Relaxed surfaces of V2O5 (C2/m)

Miller indices refer to the conventional cell with roughly a = 11.6 Å, b = 3.6 Å, c = 9.1 Å, beta = 113.4°. A slab's termination, or an adsorbate's site, needn't be the most stable one. Unless it was free, the lattice is the bulk crystal's, which may come from another functional.

A (001) slab (20 O and 8 V atoms), relaxed in r2SCAN+rVV10:
28
Lattice="3.5882 0 0 -1.7941 5.8066 0 0 0 29.1961" pbc="T T F"
O 0 2.468 7.281
O 1.794 5.209 7.303
V 0 2.621 8.829
V 1.794 5.052 8.853
O 1.794 3.024 9.248
O 0 4.592 9.166
O 0 0.935 9.473
O 1.794 4.87 11.338
O 0 2.783 11.581
O 1.794 1.218 11.659
V 0 0.753 11.963
V 1.794 3.19 11.997
O 0 0.573 13.51
O 1.794 3.363 13.543
O 0 2.351 15.686
O 0 5.367 15.653
V 0 2.172 17.233
V 0 5.54 17.199
O 1.794 1.706 17.538
O 0 0.142 17.615
O 0 3.86 17.858
O 0 1.989 19.723
O 0 5.707 19.948
O 1.794 4.139 20.03
V 0 3.679 20.343
V 0 0.303 20.368
O 0 0.457 21.915
O 0 3.521 21.893

A (001) slab (20 O and 8 V atoms), relaxed in r2SCAN+rVV10:
28
Lattice="3.5882 0 0 -1.7941 5.8066 0 0 0 29.4495" pbc="T T F"
O 1.794 1.937 7.226
O 0 4.069 7.481
O 1.794 5.62 7.49
V 1.794 0.268 7.887
V 1.794 3.612 7.875
O 1.794 0.427 9.435
O 1.794 3.453 9.422
O 0 2.443 11.592
O 1.794 5.23 11.625
V 0 2.615 13.138
V 1.794 5.052 13.172
O 0 4.587 13.477
O 1.794 3.022 13.555
O 0 0.935 13.797
O 1.794 4.872 15.653
O 0 2.785 15.895
O 1.794 1.22 15.973
V 0 0.755 16.277
V 1.794 3.192 16.311
O 0 0.577 17.825
O 1.794 3.363 17.858
O 0 2.354 20.028
O 0 5.38 20.014
V 0 2.195 21.575
V 0 5.539 21.562
O 0 0.187 21.959
O 1.794 1.737 21.969
O 0 3.869 22.224

A (101) slab (40 O and 16 V atoms), relaxed in r2SCAN+rVV10:
56
Lattice="3.5882 0 0 0 16.7753 0 0 0 30.9467" pbc="T T F"
O 0 13.522 8.313
O 1.794 8.932 8.574
O 1.794 11.732 9.181
V 0 12.359 9.36
V 1.794 9.839 9.839
O 0 10.358 10.057
O 1.794 6.301 10.176
O 0 13.067 10.952
O 1.794 8.718 11.268
O 0 3.935 11.53
V 1.794 6.958 11.589
O 0 6.71 12.099
O 1.794 11.414 12.237
V 0 11.975 12.405
V 0 4.842 12.794
O 1.794 5.398 12.963
O 0 1.282 13.083
O 0 10.099 13.066
V 1.794 9.829 13.557
O 0 12.926 13.636
O 1.794 8.054 13.84
O 0 3.694 14.194
O 1.794 15.671 14.441
V 0 1.925 14.503
O 1.794 1.679 15.006
O 1.794 10.429 14.993
O 0 6.354 15.083
V 1.794 6.912 15.242
V 1.794 16.581 15.705
O 0 0.363 15.864
O 1.794 5.038 15.941
O 1.794 13.063 15.953
V 0 4.792 16.444
O 1.794 7.821 16.505
O 0 3.023 16.753
O 1.794 15.438 17.107
O 0 10.567 17.311
V 1.794 13.663 17.39
O 0 5.435 17.863
O 0 13.393 17.88
O 1.794 1.319 17.984
V 0 1.875 18.153
V 0 11.518 18.542
O 1.794 12.078 18.71
O 0 0.007 18.848
O 0 2.782 19.417
V 1.794 16.535 19.357
O 1.794 14.774 19.679
O 0 10.425 19.994
O 1.794 0.417 20.771
O 0 13.135 20.89
V 1.794 13.654 21.108
V 0 11.134 21.587
O 1.794 11.761 21.766
O 1.794 14.56 22.373
O 0 9.971 22.633

A (001) slab (30 O and 12 V atoms), relaxed in r2SCAN+rVV10 with the first 14 atoms held:
42
Lattice="3.5882 0 0 -1.7941 5.8066 0 0 0 37.5671" pbc="T T F"
O 0 2.35 15.686
O 0 5.365 15.651
V 0 2.169 17.233
V 0 5.538 17.197
O 1.794 1.704 17.536
O 0 0.139 17.613
O 0 3.859 17.857
O 0 1.989 19.71
O 1.794 4.144 20.031
O 0 5.71 19.954
V 0 3.679 20.334
V 0 0.31 20.37
O 0 0.484 21.916
O 0 3.498 21.881
O 0 2.468 7.281
O 1.794 5.209 7.303
V 0 2.621 8.829
V 1.794 5.052 8.853
O 1.794 3.024 9.248
O 0 4.592 9.166
O 0 0.935 9.473
O 1.794 4.87 11.338
O 0 2.783 11.581
O 1.794 1.218 11.659
V 0 0.753 11.963
V 1.794 3.19 11.997
O 0 0.573 13.51
O 1.794 3.363 13.543
O 1.794 2.485 24.024
O 0 5.276 24.057
V 1.794 2.658 25.57
V 0 5.096 25.604
O 1.794 4.631 25.909
O 0 3.066 25.986
O 1.794 0.978 26.229
O 0 4.913 28.094
O 1.794 2.824 28.319
O 0 1.256 28.401
V 1.794 0.797 28.714
V 0 3.227 28.739
O 1.794 0.639 30.264
O 0 3.381 30.286
